Relaxed structures: I-42d SiO2(100) on Fm-3m Cs2PbCl6(100)

3 cells of SiO2(100) on 2 of Cs2PbCl6(100), with [001] along [011]; the film is strained by +0.5% and +0.1% in the plane and −0.4% along its normal. The learned potential PET-MAD placed the film on the substrate, for up to three pairs of terminations. DFT then relaxed up to 6 Å on each side of the interface, with the rest of the substrate held and the rest of the film rigid, and the same atoms of each slab alone.

The interface (48 Cl, 16 Cs, 96 O, 8 Pb and 48 Si atoms), relaxed in r2SCAN+rVV10:
216
Lattice="7.3373 0 0 0 14.6746 0 0 0 56" pbc="T T F"
Cl 3.666 3.662 7.522
Cl 3.666 10.999 7.522
Cs 3.661 7.329 7.826
Cs 3.661 14.667 7.826
Cl 1.885 1.861 10.102
Cl 5.452 1.857 10.1
Pb 3.671 3.663 10.085
Cl 1.885 5.463 10.1
Cl 5.454 5.464 10.097
Cl 1.885 9.199 10.102
Cl 5.452 9.195 10.1
Pb 3.671 11 10.085
Cl 1.885 12.8 10.1
Cl 5.454 12.801 10.097
Cl 3.673 3.666 12.626
Cl 3.673 11.004 12.626
Cs 0.005 3.665 12.694
Cs 0.005 11.002 12.694
Cs 3.672 7.333 12.76
Cl 7.335 7.334 12.796
Cs 3.672 14.67 12.76
Cl 7.335 14.671 12.796
Pb 0 0 15.339
Cl 1.799 1.799 15.339
Cl 5.538 1.799 15.339
Cl 1.799 5.538 15.339
Cl 5.538 5.538 15.339
Pb 0 7.337 15.339
Cl 1.799 9.136 15.339
Cl 5.538 9.136 15.339
Cl 1.799 12.876 15.339
Cl 5.538 12.876 15.339
Cl 0 0 17.884
Cs 3.669 0 17.934
Cs 0 3.669 17.934
Cl 0 7.337 17.884
Cs 3.669 7.337 17.934
Cs 0 11.006 17.934
Cl 3.669 3.669 17.983
Cl 3.669 11.006 17.983
Cl 1.87 1.87 20.528
Cl 5.468 1.87 20.528
Pb 3.669 3.669 20.528
Cl 1.87 5.468 20.528
Cl 5.468 5.468 20.528
Cl 1.87 9.207 20.528
Cl 5.468 9.207 20.528
Pb 3.669 11.006 20.528
Cl 1.87 12.805 20.528
Cl 5.468 12.805 20.528
Cl 7.218 14.65 23.028
Cl 3.69 3.671 23.079
Cs 7.325 3.711 23.113
Cl 7.237 7.382 23.12
Cl 3.68 11.011 23.09
Cs 3.662 14.666 23.112
Cs 3.7 7.361 23.155
Cs 7.325 10.986 23.189
Pb 7.314 0.049 25.523
Cl 1.831 1.745 25.549
Cl 1.894 5.603 25.552
Pb 0.059 7.329 25.636
Cl 1.873 9.059 25.729
Cl 1.77 12.975 25.669
Cl 5.649 1.86 25.854
Cl 5.732 5.534 26.03
Cl 5.613 12.979 26.002
Cl 5.725 9.098 26.104
Cs 1.097 3.681 28.229
Cs 1.23 11.084 28.532
Cl 0.175 0.372 28.693
O 3.719 4.056 28.68
Cl 0.584 6.943 28.706
O 3.435 9.533 29.15
O 2.928 13.425 29.192
O 5.834 2.714 29.706
O 5.495 12.387 29.686
Si 4.7 3.937 29.861
O 5.539 7.964 29.939
Si 4.288 13.514 29.873
Si 6.255 1.24 30.106
O 5.713 5.244 30.076
Si 6.423 6.666 30.159
O 4.993 0.256 30.256
Si 4.26 8.93 30.298
Si 5.478 11.624 31.112
O 3.983 3.59 31.33
O 4.953 10.151 31.274
O 7.191 1.297 31.413
O 3.491 8.026 31.45
O 7.283 6.73 31.524
O 4.158 12.796 31.605
O 6.995 11.705 31.713
O 1.839 4.946 32.11
O 1.646 9.733 32.091
O 1.958 14.536 32.07
Si 0.987 1.101 32.541
Si 2.866 3.738 32.468
Si 0.816 10.995 32.639
Si 2.886 13.341 32.61
O 1.945 2.396 32.684
Si 0.893 6.123 32.674
Si 2.635 8.556 32.687
O 1.935 12.111 32.997
O 1.753 7.345 33.3
O 0.135 0.755 33.898
O 3.617 4.092 33.87
O 7.312 5.525 33.868
O 3.608 9.078 33.894
O 0.052 10.447 33.937
O 3.657 13.939 33.885
O 5.502 12.203 34.537
O 5.498 2.408 34.565
O 5.505 7.317 34.563
Si 6.415 1.195 35.08
Si 4.586 3.642 35.081
Si 6.415 6.087 35.08
Si 4.586 8.533 35.081
Si 6.415 10.978 35.08
Si 4.586 13.425 35.081
O 5.498 4.866 35.605
O 5.498 9.758 35.605
O 5.498 14.649 35.605
O 0.001 1.72 36.294
O 3.661 3.116 36.293
O 0.001 6.611 36.294
O 3.661 8.008 36.293
O 0.001 11.503 36.294
O 3.661 12.899 36.293
O 1.833 4.865 36.992
O 1.833 9.757 36.992
O 1.833 14.648 36.992
Si 0.918 1.196 37.514
Si 2.746 3.641 37.513
Si 0.918 6.087 37.514
Si 2.746 8.533 37.513
Si 0.918 10.979 37.514
Si 2.746 13.424 37.513
O 1.829 2.421 38.038
O 1.829 7.312 38.038
O 1.829 12.204 38.038
O 7.33 0.67 38.726
O 3.669 4.166 38.727
O 7.33 5.562 38.726
O 3.669 9.057 38.727
O 7.33 10.454 38.726
O 3.669 13.949 38.727
O 5.502 2.419 39.425
O 5.502 7.311 39.425
O 5.502 12.202 39.425
Si 6.415 1.195 39.946
Si 4.586 3.642 39.946
Si 6.415 6.087 39.946
Si 4.586 8.533 39.946
Si 6.415 10.978 39.946
Si 4.586 13.425 39.946
O 5.498 4.866 40.47
O 5.498 9.758 40.47
O 5.498 14.649 40.47
O 0.001 1.72 41.16
O 3.661 3.116 41.158
O 0.001 6.611 41.16
O 3.661 8.008 41.158
O 0.001 11.503 41.16
O 3.661 12.899 41.158
O 1.833 4.865 41.858
O 1.833 9.757 41.858
O 1.833 14.648 41.858
Si 0.918 1.196 42.379
Si 2.746 3.641 42.379
Si 0.918 6.087 42.379
Si 2.746 8.533 42.379
Si 0.918 10.979 42.379
Si 2.746 13.424 42.379
O 1.829 2.421 42.903
O 1.829 7.312 42.903
O 1.829 12.204 42.903
O 7.334 0.672 43.6
O 3.657 4.155 43.611
O 7.334 5.563 43.6
O 3.657 9.047 43.611
O 7.334 10.455 43.6
O 3.657 13.938 43.611
O 5.629 2.536 44.313
O 5.629 7.427 44.313
O 5.629 12.319 44.313
Si 6.475 1.26 44.838
Si 4.652 3.712 44.795
Si 6.475 6.151 44.838
Si 4.652 8.604 44.795
Si 6.475 11.043 44.838
Si 4.652 13.495 44.795
O 5.452 0.103 45.33
O 5.452 4.994 45.33
O 5.452 9.886 45.33
O 0.122 1.729 46.023
O 3.74 3.076 46.016
O 0.122 6.621 46.023
O 3.74 7.967 46.016
O 0.122 11.512 46.023
O 3.74 12.859 46.016
O 1.828 4.779 46.65
O 1.828 9.671 46.65
O 1.828 14.562 46.65
Si 2.403 3.342 46.809
Si 2.403 8.234 46.809
Si 2.403 13.125 46.809
Si 0.745 1.005 47.39
Si 0.745 5.896 47.39
Si 0.745 10.788 47.39
O 1.885 2.218 47.758
O 1.885 7.11 47.758
O 1.885 12.001 47.758
O 7.203 0.399 48.462
O 7.203 5.29 48.462
O 7.203 10.182 48.462

The strained slab of I-42d SiO2(100) alone (96 O and 48 Si atoms), relaxed in r2SCAN+rVV10:
144
Lattice="7.3373 0 0 0 14.6746 0 0 0 33.6" pbc="T T F"
O 3.506 4.434 7.145
O 3.505 9.325 7.145
O 3.505 14.217 7.145
O 5.462 2.486 7.759
O 5.462 7.377 7.759
O 5.462 12.269 7.759
Si 4.414 3.762 8.154
Si 4.413 8.654 8.153
Si 4.413 13.545 8.153
Si 6.094 1.38 8.648
Si 6.094 6.272 8.648
Si 6.094 11.163 8.648
O 5.611 4.807 8.832
O 5.61 9.698 8.831
O 5.61 14.59 8.832
O 0.04 1.739 9.497
O 0.04 6.631 9.497
O 0.04 11.523 9.497
O 3.798 3.102 9.556
O 3.798 7.994 9.556
O 3.798 12.885 9.556
O 1.813 4.787 10.203
O 1.813 9.679 10.203
O 1.813 14.57 10.203
Si 0.967 1.15 10.726
Si 2.797 3.602 10.702
Si 0.967 6.042 10.726
Si 2.797 8.494 10.702
Si 0.967 10.933 10.726
Si 2.797 13.385 10.702
O 1.904 2.353 11.228
O 1.904 7.245 11.228
O 1.904 12.136 11.228
O 7.322 0.681 11.918
O 7.322 5.573 11.918
O 7.322 10.464 11.918
O 3.655 4.173 11.953
O 3.655 9.064 11.953
O 3.655 13.956 11.953
O 5.503 2.419 12.628
O 5.503 7.311 12.628
O 5.503 12.202 12.628
Si 6.416 1.195 13.154
Si 4.587 3.641 13.154
Si 6.416 6.086 13.154
Si 4.587 8.533 13.154
Si 6.416 10.978 13.154
Si 4.587 13.424 13.154
O 5.499 4.866 13.678
O 5.499 9.757 13.678
O 5.499 14.649 13.678
O 0.002 1.719 14.368
O 3.662 3.116 14.366
O 0.002 6.611 14.368
O 3.662 8.007 14.366
O 0.002 11.502 14.368
O 3.662 12.899 14.366
O 1.834 4.865 15.066
O 1.834 9.756 15.066
O 1.834 14.648 15.066
Si 0.918 1.195 15.587
Si 2.747 3.64 15.587
Si 0.918 6.087 15.587
Si 2.747 8.532 15.587
Si 0.918 10.978 15.587
Si 2.747 13.424 15.587
O 1.83 2.42 16.111
O 1.83 7.312 16.111
O 1.83 12.203 16.111
O 7.331 0.67 16.799
O 3.67 4.165 16.801
O 7.331 5.561 16.799
O 3.67 9.057 16.801
O 7.331 10.453 16.799
O 3.67 13.948 16.801
O 5.502 2.419 17.499
O 5.502 7.31 17.499
O 5.502 12.202 17.499
Si 6.416 1.195 18.02
Si 4.587 3.641 18.02
Si 6.416 6.086 18.02
Si 4.587 8.533 18.02
Si 6.416 10.978 18.02
Si 4.587 13.424 18.02
O 5.499 4.866 18.544
O 5.499 9.757 18.544
O 5.499 14.649 18.544
O 0.002 1.719 19.233
O 3.662 3.116 19.232
O 0.002 6.611 19.233
O 3.662 8.007 19.232
O 0.002 11.502 19.233
O 3.662 12.899 19.232
O 1.834 4.865 19.932
O 1.834 9.756 19.932
O 1.834 14.648 19.932
Si 0.918 1.195 20.453
Si 2.747 3.64 20.452
Si 0.918 6.087 20.453
Si 2.747 8.532 20.452
Si 0.918 10.978 20.453
Si 2.747 13.424 20.452
O 1.83 2.42 20.977
O 1.83 7.312 20.977
O 1.83 12.203 20.977
O 7.335 0.671 21.673
O 3.658 4.154 21.685
O 7.335 5.563 21.673
O 3.658 9.046 21.685
O 7.335 10.454 21.673
O 3.658 13.938 21.685
O 5.63 2.535 22.386
O 5.63 7.427 22.386
O 5.63 12.318 22.386
Si 6.476 1.259 22.912
Si 4.653 3.712 22.868
Si 6.476 6.151 22.912
Si 4.653 8.603 22.868
Si 6.476 11.042 22.912
Si 4.653 13.495 22.868
O 5.453 0.102 23.404
O 5.453 4.994 23.404
O 5.453 9.885 23.404
O 0.123 1.729 24.096
O 3.741 3.075 24.089
O 0.123 6.62 24.096
O 3.741 7.967 24.089
O 0.123 11.512 24.096
O 3.741 12.859 24.089
O 1.829 4.779 24.724
O 1.829 9.67 24.724
O 1.829 14.562 24.724
Si 2.404 3.342 24.883
Si 2.404 8.233 24.883
Si 2.404 13.125 24.883
Si 0.746 1.004 25.463
Si 0.746 5.896 25.463
Si 0.746 10.788 25.463
O 1.886 2.218 25.832
O 1.886 7.109 25.832
O 1.886 12.001 25.832
O 7.204 0.399 26.535
O 7.204 5.29 26.535
O 7.204 10.182 26.535
